Relaxed structures from a DFT study of interstitial F at the threading screw (c-type) dislocation in GaN (P63mc)

They can include metastable forms and reference structures, such as a clean host or a free molecule. Learned potentials proposed many of the starting structures, and made any amorphous part.

The host after the guest has left (336 Ga and 336 N atoms), relaxed in r2SCAN:
672
Lattice="17.5781 -19.2567 2.5678 20.6375 19.2567 -2.5087 0 0 10.3674" pbc="T T T"
N 15.385 13.295 -1.399
N 16.969 10.531 -1.341
N 23.316 10.562 -1.307
N 24.898 13.332 -1.298
N 20.143 10.549 -1.246
N 18.553 13.307 -1.197
N 21.727 13.322 -1.167
N 20.126 16.08 -0.958
N 23.297 16.094 -0.998
Ga 13.751 8.698 -0.916
Ga 26.523 8.737 -0.894
Ga 15.349 11.45 -0.804
Ga 15.345 5.95 -0.655
Ga 24.933 5.988 -0.676
Ga 16.943 8.702 -0.683
Ga 23.334 8.728 -0.668
Ga 24.926 11.481 -0.737
Ga 20.139 8.716 -0.597
Ga 18.54 11.457 -0.623
Ga 21.734 11.47 -0.601
Ga 16.942 14.203 -0.584
Ga 18.543 5.964 -0.503
Ga 21.738 5.98 -0.505
Ga 20.132 14.211 -0.468
Ga 23.324 14.224 -0.516
N 4.245 3.241 -0.254
Ga 16.954 3.215 -0.318
Ga 20.147 3.229 -0.262
Ga 23.337 3.25 -0.321
Ga 18.528 16.955 -0.255
Ga 21.709 16.966 -0.234
Ga 12.198 0.463 0.022
Ga 15.385 0.469 -0.001
Ga 18.569 0.473 0.018
Ga 21.745 0.49 0.035
Ga 24.918 0.526 0.025
N 32.714 3.154 0.01
N 7.494 3.231 0.058
N 9.265 0.391 0.233
Ga 2.624 2.29 0.225
Ga 17.008 -2.282 0.333
Ga 23.389 -2.258 0.42
Ga 5.824 2.288 0.35
Ga 34.401 2.257 0.365
N 31.24 6.016 0.449
N 28.251 -3.17 0.504
Ga 13.826 -2.281 0.485
N 9.051 5.949 0.504
Ga 26.597 -2.198 0.641
N 29.541 3.409 0.574
Ga 31.008 2.148 0.677
N 10.619 8.702 0.699
N 29.655 8.75 0.725
Ga 24.987 -5.013 0.795
N 8.95 -3.141 0.773
N 10.739 3.214 0.809
Ga 32.83 4.978 0.82
N 7.431 -5.919 0.913
Ga 12.245 -5.02 0.906
Ga 10.635 -2.241 0.937
Ga 9.049 2.386 0.872
Ga 7.391 5.031 0.873
N 28.041 6.018 0.92
N 12.221 5.944 0.974
N 13.792 8.697 1.04
Ga 10.652 -7.765 1.135
Ga 26.568 -7.785 1.089
N 31.397 -3.174 1.13
N 26.474 8.753 1.061
N 15.39 11.443 1.15
Ga 28.158 -4.999 1.197
Ga 8.985 7.777 1.153
N 24.895 11.506 1.218
N 5.816 -3.16 1.31
N 29.266 0.906 1.268
N 26.488 3.186 1.342
Ga 29.715 5.12 1.297
N 15.372 5.921 1.302
N 24.9 5.961 1.28
N 16.964 8.687 1.271
N 23.313 8.724 1.286
N 18.555 11.462 1.33
Ga 29.741 -7.791 1.446
Ga 9.064 -4.98 1.358
N 13.8 3.138 1.442
Ga 10.581 5.024 1.393
N 20.139 8.705 1.357
N 21.726 11.481 1.352
N 16.978 14.222 1.369
N 23.308 14.257 1.439
Ga 7.478 -7.764 1.491
N 34.539 -3.181 1.5
Ga 29.77 -2.159 1.487
N 18.552 5.934 1.452
N 21.732 5.947 1.45
Ga 12.164 7.786 1.539
Ga 28.106 7.837 1.537
N 20.14 14.236 1.485
N 16.972 3.167 1.639
N 23.335 3.181 1.638
Ga 13.757 10.537 1.645
Ga 31.333 -5.035 1.673
N 7.164 -0.368 1.66
N 20.152 3.182 1.694
Ga 26.519 10.58 1.711
N 18.551 16.994 1.698
N 21.715 17.004 1.72
Ga 5.877 -5.027 1.779
N 1.034 -0.409 1.843
N 4.168 -0.388 1.8
N 32.955 -0.382 1.832
Ga 28.159 2.354 1.792
Ga 26.535 5.073 1.808
Ga 15.347 7.783 1.841
Ga 24.931 7.818 1.846
Ga 15.368 13.262 1.83
Ga 7.397 -2.25 1.885
N 36.097 -0.415 1.904
Ga 13.751 5.028 1.871
Ga 16.951 10.529 1.889
Ga 23.334 10.563 1.923
Ga 24.928 13.325 1.931
N 29.708 -0.235 2.004
N 12.25 0.292 1.977
N 15.411 0.397 1.955
N 18.579 0.422 1.974
N 21.744 0.434 1.994
N 24.919 0.417 2.011
Ga 18.545 7.793 1.999
Ga 21.74 7.807 2.003
Ga 20.142 10.547 1.985
Ga 18.545 13.286 2.032
Ga 32.929 -2.294 2.121
Ga 12.228 2.221 2.056
Ga 16.949 5.044 2.103
Ga 23.341 5.066 2.093
Ga 21.735 13.304 2.062
N 18.599 -16.024 2.244
Ga 4.251 -2.276 2.182
N 2.617 2.354 2.181
Ga 20.145 5.056 2.172
Ga 23.322 16.061 2.23
N 15.368 -16.039 2.296
N 17.016 -2.334 2.288
N 20.204 -2.324 2.282
Ga 8.806 0.345 2.307
Ga 15.379 2.29 2.324
Ga 24.948 2.333 2.316
N 34.44 2.345 2.328
N 5.803 2.383 2.3
Ga 20.13 16.043 2.27
N 13.838 -2.358 2.436
N 23.403 -2.318 2.385
Ga 18.56 2.305 2.41
Ga 21.746 2.321 2.419
N 16.989 -13.295 2.496
N 20.206 -13.287 2.508
N 18.612 -5.072 2.494
N 13.767 -13.309 2.643
N 18.603 -10.552 2.605
N 17.008 -7.816 2.632
N 20.21 -7.809 2.623
N 15.42 -5.077 2.587
N 21.809 -5.065 2.551
N 26.624 -2.351 2.626
Ga 2.605 0.464 2.582
Ga 5.718 0.476 2.581
N 31.221 2.399 2.643
N 23.422 -13.29 2.692
N 15.395 -10.559 2.679
N 21.811 -10.549 2.687
Ga 16.997 -0.452 2.71
Ga 20.157 -0.444 2.724
Ga 34.525 0.444 2.667
Ga 31.501 0.517 2.72
Ga 37.669 0.455 2.655
Ga 16.995 -16.974 2.789
N 13.816 -7.809 2.791
N 23.41 -7.808 2.764
N 25.005 -5.072 2.754
Ga 13.843 -0.457 2.757
Ga 23.284 -0.429 2.779
N 8.964 2.272 2.828
N 7.42 5.061 2.827
N 32.834 5.08 2.781
N 25.014 -10.553 2.921
N 12.207 -10.52 2.898
N 12.234 -5.086 2.859
N 10.68 -2.418 2.897
N 26.602 -7.801 3.045
Ga 18.609 -3.204 2.991
Ga 21.787 -3.198 3.041
Ga 26.173 -0.593 2.999
Ga 4.199 3.213 2.972
Ga 15.398 -14.238 3.113
Ga 18.596 -14.224 3.053
Ga 21.787 -14.221 3.145
N 10.612 -7.762 3.092
Ga 15.442 -3.209 3.072
Ga 10.716 -0.533 3.107
N 9.031 7.766 3.111
Ga 17.007 -11.479 3.232
Ga 20.195 -11.47 3.239
Ga 17.024 -5.965 3.208
Ga 20.202 -5.958 3.194
N 28.197 -5.053 3.156
Ga 24.964 -3.223 3.227
Ga 32.86 3.2 3.192
Ga 15.425 -8.727 3.339
Ga 18.608 -8.718 3.259
Ga 21.792 -8.714 3.329
Ga 23.381 -5.959 3.328
N 9.011 -4.986 3.319
Ga 7.375 3.18 3.27
N 29.622 5.025 3.261
Ga 13.815 -11.485 3.376
Ga 23.381 -11.471 3.405
N 29.784 -7.798 3.403
N 7.431 -7.744 3.449
Ga 13.854 -5.972 3.383
Ga 12.302 -3.238 3.365
N 29.913 -2.441 3.442
N 10.627 4.971 3.355
Ga 24.974 -8.716 3.546
N 12.205 7.751 3.497
N 28.064 7.802 3.493
Ga 12.242 -8.696 3.564
Ga 26.564 -5.959 3.622
N 31.41 -5.077 3.622
N 13.792 10.526 3.601
Ga 10.659 -11.441 3.668
Ga 10.656 -5.928 3.722
N 5.844 -4.974 3.737
Ga 28.208 -3.225 3.725
N 27.915 2.173 3.744
Ga 8.977 5.924 3.728
Ga 31.285 5.94 3.683
N 26.487 10.57 3.667
N 7.43 -2.167 3.844
Ga 29.634 3.165 3.821
N 13.797 4.986 3.829
N 26.461 5.027 3.766
N 15.378 7.763 3.796
N 24.898 7.8 3.801
N 16.969 10.532 3.842
N 15.385 13.295 3.782
Ga 9.064 -8.682 3.893
Ga 28.152 -8.717 3.873
Ga 10.573 8.696 3.926
N 20.143 10.55 3.938
N 23.316 10.561 3.877
N 24.897 13.332 3.887
Ga 29.752 -5.967 4.032
Ga 9.079 -3.161 3.978
Ga 29.712 -0.646 4.045
N 12.243 2.178 4.001
Ga 10.564 3.137 4.002
N 23.307 5.039 4.047
N 18.556 7.778 3.952
N 21.728 7.794 3.956
Ga 29.701 8.723 3.952
N 18.552 13.308 3.986
N 21.725 13.323 4.017
Ga 7.478 -5.923 4.141
N 32.994 -2.264 4.071
N 4.255 -2.229 4.138
N 16.968 5.012 4.057
N 20.142 5.028 4.125
Ga 28.106 5.971 4.141
Ga 12.153 5.93 4.202
N 20.121 16.082 4.226
N 23.294 16.095 4.186
N 15.384 2.248 4.278
N 24.866 2.274 4.268
Ga 13.751 8.697 4.268
Ga 26.522 8.733 4.292
Ga 31.387 -3.281 4.358
N 18.559 2.266 4.364
N 21.727 2.277 4.373
Ga 15.35 11.45 4.379
Ga 24.926 11.48 4.447
Ga 5.896 -3.171 4.535
N 2.647 0.504 4.535
N 5.85 0.538 4.513
Ga 15.344 5.95 4.529
Ga 24.929 5.984 4.509
Ga 16.943 8.702 4.501
Ga 23.333 8.727 4.516
N 34.502 0.483 4.622
N 37.677 0.494 4.609
Ga 26.516 3.236 4.566
Ga 20.138 8.717 4.587
Ga 18.54 11.457 4.56
Ga 21.734 11.47 4.583
Ga 16.94 14.204 4.599
N 17.002 -16.914 4.747
Ga 34.526 -3.231 4.726
N 13.777 -0.507 4.713
N 16.976 -0.489 4.665
N 20.152 -0.482 4.678
N 23.301 -0.473 4.732
N 31.313 0.397 4.656
Ga 13.742 3.201 4.665
Ga 18.542 5.965 4.681
Ga 21.735 5.981 4.68
Ga 20.13 14.212 4.715
Ga 23.323 14.224 4.668
N 18.599 -3.227 4.946
N 26.332 -0.505 4.855
Ga 7.506 -0.4 4.899
Ga 27.977 0.475 4.899
N 4.247 3.242 4.93
Ga 16.951 3.215 4.866
Ga 20.14 3.23 4.923
Ga 23.322 3.252 4.862
Ga 18.52 16.956 4.929
N 18.599 -14.173 5.008
N 15.393 -3.231 5.029
N 21.802 -3.223 4.997
Ga 4.258 -0.446 5.034
Ga 21.705 16.967 4.95
N 15.397 -14.179 5.069
N 21.798 -14.165 5.098
N 20.211 -5.965 5.148
Ga 1.058 -0.459 5.073
Ga 32.909 -0.514 5.075
Ga 36.09 -0.474 5.133
N 10.465 -0.403 5.088
N 17.002 -11.444 5.186
N 20.205 -11.439 5.193
N 18.608 -8.705 5.212
N 17.005 -5.968 5.163
N 25.006 -3.229 5.185
Ga 12.197 0.463 5.207
Ga 15.382 0.469 5.184
Ga 18.56 0.474 5.206
Ga 21.718 0.491 5.236
N 7.495 3.231 5.242
N 32.807 3.213 5.159
N 13.798 -11.445 5.332
N 15.402 -8.707 5.293
N 21.812 -8.707 5.284
N 13.797 -5.961 5.34
N 23.415 -5.968 5.284
N 12.168 -3.203 5.328
Ga 24.83 0.549 5.289
N 23.409 -11.449 5.359
N 9.264 0.391 5.418
Ga 2.628 2.29 5.409
Ga 15.408 -16.06 5.517
Ga 18.596 -16.049 5.47
N 12.198 -8.699 5.521
N 25.014 -8.72 5.502
Ga 17.005 -2.284 5.517
Ga 20.188 -2.28 5.511
Ga 5.825 2.288 5.534
N 10.602 -11.46 5.626
N 26.615 -5.962 5.58
Ga 23.373 -2.268 5.607
Ga 34.45 2.262 5.551
N 31.232 5.968 5.638
Ga 17.003 -13.305 5.724
Ga 20.188 -13.298 5.737
N 10.591 -5.93 5.682
Ga 18.607 -5.038 5.725
N 28.235 -3.178 5.68
Ga 13.824 -2.282 5.669
N 9.051 5.949 5.688
Ga 18.601 -10.548 5.835
N 9.019 -8.693 5.85
N 28.198 -8.73 5.831
Ga 15.425 -5.039 5.818
Ga 21.793 -5.034 5.782
Ga 31.254 2.239 5.797
N 29.564 3.201 5.771
Ga 13.818 -13.308 5.863
Ga 23.373 -13.304 5.918
Ga 15.416 -10.552 5.907
Ga 21.789 -10.547 5.916
Ga 17.014 -7.795 5.862
Ga 20.2 -7.792 5.853
Ga 26.548 -2.273 5.885
N 10.619 8.7 5.883
N 29.655 8.735 5.907
Ga 13.831 -7.792 6.022
Ga 23.386 -7.794 5.995
N 29.793 -5.958 5.989
Ga 24.973 -5.033 5.994
N 8.948 -3.142 5.957
N 10.739 3.214 5.993
Ga 32.866 5.005 6.023
Ga 24.976 -10.558 6.149
Ga 12.235 -10.546 6.127
N 7.43 -5.92 6.098
Ga 12.243 -5.021 6.091
Ga 10.634 -2.242 6.121
Ga 9.049 2.386 6.056
Ga 7.391 5.031 6.057
N 28.056 5.971 6.091
N 12.222 5.943 6.158
N 13.793 8.693 6.224
N 26.485 8.735 6.246
Ga 10.65 -7.767 6.319
Ga 26.566 -7.792 6.273
N 31.392 -3.177 6.292
Ga 8.984 7.776 6.337
N 15.396 11.43 6.332
Ga 28.152 -5.016 6.381
Ga 29.71 5.024 6.446
N 24.9 11.499 6.402
Ga 9.063 -4.981 6.543
N 5.814 -3.16 6.494
N 26.512 3.163 6.525
N 15.373 5.918 6.486
N 24.909 5.951 6.465
N 16.967 8.682 6.455
N 20.142 8.703 6.54
N 23.317 8.719 6.47
N 18.558 11.457 6.514
N 21.729 11.478 6.536
Ga 29.742 -7.794 6.631
N 13.801 3.137 6.626
Ga 10.582 5.023 6.577
N 18.555 5.93 6.636
N 21.735 5.945 6.634
N 16.986 14.212 6.552
N 23.311 14.254 6.623
Ga 7.478 -7.766 6.676
N 34.528 -3.179 6.682
Ga 29.742 -2.239 6.686
Ga 12.164 7.784 6.723
Ga 28.116 7.805 6.717
N 20.143 14.234 6.669
N 7.163 -0.368 6.844
N 16.974 3.165 6.823
N 23.342 3.181 6.82
Ga 13.759 10.532 6.829
Ga 31.335 -5.037 6.854
N 28.262 0.335 6.881
N 20.158 3.178 6.879
Ga 26.524 10.569 6.893
N 18.556 16.991 6.881
N 21.718 17.003 6.904
Ga 5.877 -5.027 6.963
N 1.025 -0.408 7.028
N 4.165 -0.387 6.984
N 32.897 -0.391 7.029
Ga 28.164 2.284 6.994
Ga 26.542 5.052 6.991
Ga 15.348 7.781 7.025
Ga 24.936 7.81 7.029
Ga 15.379 13.245 7.016
Ga 7.396 -2.25 7.069
N 36.073 -0.414 7.089
N 15.414 0.396 7.139
Ga 13.752 5.027 7.055
Ga 16.956 10.522 7.073
Ga 23.338 10.56 7.107
Ga 24.931 13.321 7.114
N 29.559 -0.317 7.169
N 12.251 0.291 7.162
N 18.59 0.42 7.161
N 21.778 0.428 7.191
N 24.988 0.421 7.232
Ga 12.229 2.22 7.24
Ga 18.548 7.789 7.183
Ga 21.743 7.805 7.187
Ga 20.145 10.544 7.169
Ga 18.551 13.281 7.216
Ga 21.738 13.301 7.246
Ga 32.913 -2.304 7.315
Ga 16.951 5.042 7.287
Ga 23.344 5.063 7.278
N 18.607 -16.022 7.427
Ga 4.249 -2.276 7.365
N 2.615 2.354 7.366
Ga 20.148 5.053 7.356
Ga 23.325 16.06 7.413
N 15.393 -16.03 7.476
N 17.017 -2.335 7.472
N 20.209 -2.324 7.466
Ga 8.805 0.345 7.491
Ga 15.381 2.289 7.508
Ga 24.958 2.333 7.505
N 34.428 2.342 7.512
N 5.803 2.383 7.484
Ga 20.134 16.041 7.453
N 13.838 -2.359 7.62
N 23.413 -2.316 7.563
Ga 18.565 2.303 7.594
Ga 21.757 2.315 7.604
N 16.996 -13.291 7.679
N 20.209 -13.285 7.692
N 18.613 -5.07 7.679
N 21.811 -5.06 7.736
N 13.782 -13.296 7.824
N 18.605 -10.55 7.789
N 17.009 -7.814 7.815
N 20.211 -7.807 7.807
N 15.42 -5.079 7.771
N 26.643 -2.321 7.849
Ga 2.6 0.464 7.766
Ga 5.716 0.476 7.764
Ga 31.374 0.527 7.83
Ga 37.655 0.454 7.838
N 31.215 2.412 7.777
N 23.423 -13.29 7.875
N 15.398 -10.555 7.862
N 21.813 -10.546 7.871
N 25.009 -5.045 7.949
Ga 13.845 -0.458 7.941
Ga 17.004 -0.452 7.894
Ga 20.181 -0.444 7.908
Ga 34.487 0.441 7.853
Ga 17.009 -16.973 7.975
N 13.813 -7.814 7.975
N 23.412 -7.8 7.95
N 12.233 -5.088 8.043
Ga 23.374 -0.428 7.963
Ga 26.637 -0.406 8.015
N 8.963 2.272 8.012
N 7.42 5.061 8.011
N 32.839 5.067 7.98
N 25.014 -10.554 8.105
N 12.199 -10.535 8.083
N 10.68 -2.42 8.081
Ga 18.601 -14.222 8.238
N 26.598 -7.806 8.229
Ga 18.613 -3.202 8.175
Ga 21.8 -3.189 8.223
Ga 4.197 3.213 8.156
Ga 15.409 -14.231 8.298
Ga 21.789 -14.221 8.329
N 10.61 -7.768 8.276
N 28.193 -5.082 8.336
Ga 15.443 -3.21 8.256
Ga 10.716 -0.533 8.29
N 9.03 7.767 8.295
Ga 17.01 -11.476 8.416
Ga 20.197 -11.468 8.423
Ga 18.61 -8.716 8.443
Ga 17.025 -5.964 8.392
Ga 20.206 -5.954 8.377
Ga 24.997 -3.166 8.416
Ga 32.841 3.18 8.421
N 29.637 5.083 8.396
Ga 15.427 -8.725 8.523
Ga 21.794 -8.71 8.513
Ga 23.388 -5.945 8.511
N 9.011 -4.988 8.503
Ga 12.302 -3.239 8.548
Ga 7.375 3.18 8.454
N 10.627 4.971 8.538
Ga 13.822 -11.478 8.562
Ga 23.381 -11.471 8.589
N 7.433 -7.75 8.633
N 29.785 -7.807 8.587
Ga 13.853 -5.974 8.567
N 29.932 -2.574 8.611
Ga 12.238 -8.704 8.747
Ga 24.972 -8.717 8.73
N 12.204 7.752 8.681
N 28.068 7.81 8.673
Ga 10.65 -11.465 8.849
Ga 26.556 -5.963 8.805
N 31.426 -5.112 8.804
N 13.792 10.527 8.785
N 26.488 10.572 8.848
Ga 10.655 -5.932 8.906
N 5.846 -4.977 8.921
Ga 28.192 -3.259 8.914
N 28.002 2.272 8.945
N 26.473 5.041 8.948
Ga 8.977 5.924 8.912
Ga 31.293 5.967 8.86
N 7.431 -2.169 9.028
Ga 29.659 3.284 9.027
N 13.797 4.986 9.013
N 15.378 7.763 8.98
N 24.9 7.802 8.984
Ga 9.064 -8.692 9.077
Ga 28.151 -8.719 9.057
N 18.556 7.778 9.136
N 21.729 7.793 9.14
Ga 10.572 8.698 9.11
Ga 29.704 8.73 9.135
Ga 29.755 -5.976 9.215
Ga 9.08 -3.163 9.161
Ga 29.747 -0.795 9.218
N 12.243 2.178 9.185
Ga 10.565 3.137 9.185
N 16.97 5.012 9.241
N 23.312 5.039 9.231
Ga 7.479 -5.927 9.325
N 33.003 -2.296 9.259
N 4.257 -2.23 9.321
N 20.144 5.027 9.309
Ga 28.114 5.988 9.33
Ga 12.154 5.931 9.385
N 15.386 2.248 9.462
N 18.564 2.267 9.548
N 24.893 2.293 9.454
Ga 31.411 -3.329 9.564
N 21.738 2.28 9.557
Ga 5.897 -3.173 9.719
N 31.315 0.318 9.74
N 2.647 0.504 9.718
N 5.85 0.538 9.697
N 16.982 -0.488 9.848
N 34.503 0.477 9.801
N 37.677 0.493 9.791
Ga 13.743 3.201 9.848
Ga 26.541 3.259 9.751
N 16.997 -16.915 9.932
Ga 34.538 -3.242 9.911
N 13.779 -0.506 9.896
N 20.168 -0.479 9.862
N 23.343 -0.468 9.915
N 26.511 -0.404 10.035
Ga 28.179 0.597 10.036
N 18.604 -3.225 10.13
Ga 7.507 -0.401 10.082
N 18.599 -14.174 10.192
N 15.397 -3.229 10.212
N 21.814 -3.216 10.181
Ga 32.906 -0.518 10.224
Ga 4.258 -0.446 10.217
N 15.397 -14.183 10.253
N 21.798 -14.165 10.282
N 17.007 -5.967 10.346
N 20.215 -5.962 10.332
Ga 1.058 -0.458 10.256
Ga 36.09 -0.474 10.314
N 10.466 -0.403 10.271
N 17.003 -11.445 10.37
N 20.206 -11.438 10.377
N 18.61 -8.704 10.396
N 25.034 -3.192 10.375
N 13.8 -11.447 10.517
N 23.409 -11.448 10.543
N 15.404 -8.707 10.477
N 21.815 -8.703 10.468
N 13.799 -5.959 10.523
N 23.424 -5.957 10.468
N 12.17 -3.202 10.511
Ga 15.398 -16.065 10.706
Ga 18.592 -16.051 10.655
N 12.202 -8.693 10.702
N 25.016 -8.717 10.687
Ga 20.196 -2.277 10.692
N 10.611 -11.442 10.803
N 26.621 -5.957 10.764
Ga 17.002 -13.307 10.908
Ga 20.188 -13.298 10.92
N 10.593 -5.928 10.865
Ga 18.61 -5.036 10.908
Ga 18.602 -10.548 11.019
N 9.021 -8.689 11.033
N 28.198 -8.728 11.015
Ga 17.016 -7.795 11.046
Ga 20.202 -7.79 11.037
Ga 15.427 -5.037 11.001
Ga 21.798 -5.029 10.963
Ga 13.821 -13.311 11.055
Ga 23.373 -13.303 11.102
Ga 15.418 -10.553 11.092
Ga 21.79 -10.545 11.099
Ga 13.834 -7.788 11.205
Ga 23.39 -7.787 11.177
N 29.793 -5.955 11.173
Ga 24.977 -10.556 11.332
Ga 12.241 -10.537 11.31
